Relaxed structures: R-3m NaLuS2(0001) on F-43m GaAs(111)B

4 cells of NaLuS2(0001) on 4 of GaAs(111)B, with [2-1-10] along [10-1]; the film is strained by +3.4% and +3.4% in the plane and −2.4% along its normal. The learned potential PET-MAD placed the film on the substrate, for up to three pairs of terminations. DFT then relaxed up to 6 Å on each side of the interface, with the rest of the substrate held and the rest of the film rigid, and the same atoms of each slab alone.

The interface (28 As, 28 Ga, 12 Lu, 12 Na and 24 S atoms), relaxed in r2SCAN+rVV10:
104
Lattice="7.9899 0 0 -3.9949 6.9194 0 0 0 53.76" pbc="T T F"
Ga 2.153 5.671 6.646
As -0.003 0.291 6.734
Ga 3.992 2.481 6.65
As -1.746 3.308 6.733
As 1.741 3.31 6.731
Ga -2.154 5.673 6.651
As 0 6.915 6.794
Ga 0.002 0.004 9.215
Ga -1.991 3.454 9.215
Ga 1.993 3.455 9.213
Ga 0.003 6.918 9.29
As 1.993 1.155 10.08
As 6.001 1.155 10.081
As 0.002 4.604 10.079
As 3.996 4.611 10.069
Ga 1.998 1.153 12.517
Ga 5.992 1.153 12.517
Ga 0 4.613 12.517
Ga 3.995 4.613 12.517
As 0 2.307 13.332
As 3.995 2.307 13.332
As -1.998 5.766 13.332
As 1.998 5.766 13.332
Ga 0 2.307 15.778
Ga 3.995 2.307 15.778
Ga -1.998 5.766 15.778
Ga 1.998 5.766 15.778
As 0 0 16.594
As 3.995 0 16.594
As -1.997 3.46 16.594
As 1.997 3.46 16.594
Ga 0 0 19.04
Ga 3.995 0 19.04
Ga -1.997 3.46 19.04
Ga 1.997 3.46 19.04
As 1.998 1.153 19.856
As 5.992 1.153 19.856
As 0 4.613 19.856
As 3.995 4.613 19.856
Ga 1.998 1.153 22.302
Ga 5.992 1.153 22.302
Ga 0 4.613 22.302
Ga 3.995 4.613 22.302
As 3.999 2.308 23.009
As 0.002 2.305 23.093
As -1.997 5.768 23.128
As 1.978 5.76 23.23
Ga 4.109 2.384 25.385
Ga -0.086 2.218 25.529
Ga -2.107 5.721 25.581
Ga 2.125 5.866 25.758
As 2.001 3.381 26.325
As 3.879 0.113 26.426
As 5.99 3.438 26.506
As 0.086 0.044 26.645
Ga 2.909 1.835 28.005
Na 6.099 1.06 28.497
Na -0.144 4.609 28.48
S 3.812 2.212 30.071
S -0.112 2.298 30.165
S -2.1 5.72 30.179
S 1.83 5.721 30.166
Lu 3.883 6.859 31.508
Lu 1.826 3.443 31.573
Lu 5.915 3.474 31.561
Lu -0.158 6.818 31.591
S 5.84 1.131 32.943
S 1.86 1.123 32.986
S 3.859 4.544 32.957
S -0.136 4.554 33.041
Na -0.142 2.26 34.758
Na 3.853 2.26 34.758
Na -2.14 5.72 34.758
Na 1.855 5.72 34.758
S 1.856 3.412 36.524
S 5.851 3.412 36.524
S -0.142 6.872 36.524
S 3.853 6.872 36.524
Lu 1.856 1.108 37.951
Lu 5.851 1.108 37.951
Lu -0.142 4.568 37.951
Lu 3.853 4.568 37.951
S -0.142 2.26 39.375
S 3.853 2.26 39.375
S -2.139 5.72 39.375
S 1.856 5.72 39.375
Na 1.855 3.414 41.142
Na 5.85 3.414 41.142
Na -0.142 6.873 41.142
Na 3.853 6.873 41.142
S 1.875 1.096 42.901
S 5.832 1.118 42.902
S -0.161 4.578 42.902
S 3.872 4.556 42.901
Lu -0.118 2.245 44.304
Lu 1.88 5.705 44.304
Lu 3.83 2.273 44.36
Lu -2.162 5.733 44.36
S 1.845 3.422 45.744
S 3.842 6.882 45.744
S 5.865 3.405 45.804
S -0.127 6.865 45.804
Na 5.877 1.093 47.121
Na -0.115 4.553 47.121

The strained slab of R-3m NaLuS2(0001) alone (12 Lu, 12 Na and 24 S atoms), relaxed in r2SCAN+rVV10:
48
Lattice="7.9899 0 0 -3.9949 6.9194 0 0 0 32" pbc="T T F"
Na 5.809 1.118 6.82
Na -0.184 4.577 6.82
S 3.85 2.248 8.21
S -0.17 2.263 8.152
S -2.143 5.708 8.21
S 1.827 5.723 8.152
Lu 1.871 3.39 9.579
Lu 5.813 3.422 9.637
Lu -0.18 6.882 9.636
Lu 3.868 6.85 9.579
S 1.821 1.113 11.033
S 5.86 1.088 11.033
S -0.133 4.547 11.033
S 3.819 4.573 11.033
Na -0.157 2.254 12.806
Na 3.838 2.254 12.806
Na -2.155 5.713 12.806
Na 1.84 5.713 12.806
S 1.841 3.406 14.573
S 5.836 3.406 14.573
S -0.156 6.865 14.573
S 3.839 6.865 14.573
Lu 1.841 1.101 15.999
Lu 5.836 1.101 15.999
Lu -0.156 4.561 15.999
Lu 3.839 4.561 15.999
S -0.156 2.253 17.424
S 3.839 2.253 17.424
S -2.154 5.713 17.424
S 1.841 5.713 17.424
Na 1.84 3.407 19.191
Na 5.835 3.407 19.191
Na -0.157 6.867 19.191
Na 3.838 6.867 19.191
S 1.86 1.09 20.949
S 3.857 4.549 20.949
S 5.817 1.111 20.951
S -0.175 4.571 20.951
Lu -0.132 2.239 22.353
Lu 3.815 2.267 22.408
Lu -2.177 5.726 22.408
Lu 1.865 5.699 22.353
S 1.83 3.415 23.793
S 3.828 6.875 23.793
S 5.851 3.398 23.852
S -0.142 6.858 23.852
Na 5.863 1.087 25.17
Na -0.13 4.546 25.17

The interface (28 As, 28 Ga, 12 Lu, 12 Na and 24 S atoms), relaxed in r2SCAN+rVV10:
104
Lattice="7.9899 0 0 -3.9949 6.9194 0 0 0 57.6" pbc="T T F"
As -2.003 5.761 7.239
Ga -2.003 3.704 8.797
Ga -3.782 6.794 8.806
Ga -0.223 6.79 8.808
As 5.984 1.148 9.326
Ga 1.994 3.463 9.681
As 1.994 1.129 9.946
As -0.03 4.619 9.946
As 4.017 4.624 9.949
Ga 5.992 1.155 12.043
Ga 1.997 1.166 12.367
Ga 0.011 4.606 12.367
Ga 3.985 4.607 12.371
As 0 2.307 13.101
As 3.995 2.307 13.101
As -1.998 5.766 13.101
As 1.998 5.766 13.101
Ga 0 2.307 15.548
Ga 3.995 2.307 15.548
Ga -1.998 5.766 15.548
Ga 1.998 5.766 15.548
As 0 0 16.363
As 3.995 0 16.363
As -1.997 3.46 16.363
As 1.997 3.46 16.363
Ga 0 0 18.81
Ga 3.995 0 18.81
Ga -1.997 3.46 18.81
Ga 1.997 3.46 18.81
As 1.998 1.153 19.625
As 5.992 1.153 19.625
As 0 4.613 19.625
As 3.995 4.613 19.625
Ga 1.998 1.153 22.072
Ga 5.992 1.153 22.072
Ga 0 4.613 22.072
Ga 3.995 4.613 22.072
As 0 2.307 22.887
As 3.995 2.307 22.887
As -1.998 5.766 22.887
As 1.998 5.766 22.887
Ga -0.007 2.289 25.335
Ga 3.992 2.311 25.347
Ga -2.025 5.785 25.342
Ga 2.011 5.786 25.335
As 7.979 0.009 26.156
As -1.978 3.479 26.151
As 1.969 3.479 26.152
As -0.004 6.898 26.153
Ga 4.004 0.509 28.535
Ga 2.407 3.233 28.539
Ga 5.561 3.205 28.533
Ga 7.939 0.038 28.598
As 1.929 1.142 29.618
As 3.98 4.69 29.618
As 6.022 1.142 29.711
Na 3.812 2.45 31.906
Na -2.183 5.914 31.94
S 3.82 0.14 33.421
S 5.82 3.604 33.42
S 7.847 0.125 33.451
S 1.856 3.584 33.46
Lu 5.857 1.274 34.794
Lu -0.133 4.732 34.801
Lu 1.823 1.299 34.851
Lu 3.818 4.755 34.85
S -0.173 2.446 36.271
S 3.856 2.43 36.276
S -2.139 5.891 36.277
S 1.827 5.911 36.271
Na 3.839 0.134 38.011
Na 7.834 0.134 38.011
Na 1.842 3.593 38.011
Na 5.836 3.593 38.011
S 1.842 1.286 39.778
S 5.837 1.286 39.778
S -0.155 4.745 39.778
S 3.84 4.745 39.778
Lu -0.155 2.441 41.204
Lu 3.84 2.441 41.204
Lu -2.153 5.901 41.204
Lu 1.842 5.901 41.204
S 3.84 0.133 42.629
S 7.835 0.133 42.629
S 1.842 3.593 42.629
S 5.837 3.593 42.629
Na 1.842 1.287 44.396
Na 5.836 1.287 44.396
Na -0.156 4.747 44.396
Na 3.839 4.747 44.396
S -0.137 2.429 46.154
S 3.821 2.451 46.156
S -2.172 5.911 46.156
S 1.861 5.889 46.154
Lu 3.864 0.119 47.558
Lu 7.811 0.146 47.613
Lu 1.819 3.606 47.613
Lu 5.861 3.579 47.558
S 5.826 1.295 48.998
S -0.166 4.755 48.998
S 1.857 1.278 49.057
S 3.854 4.738 49.057
Na 3.866 2.426 50.375
Na -2.126 5.886 50.375
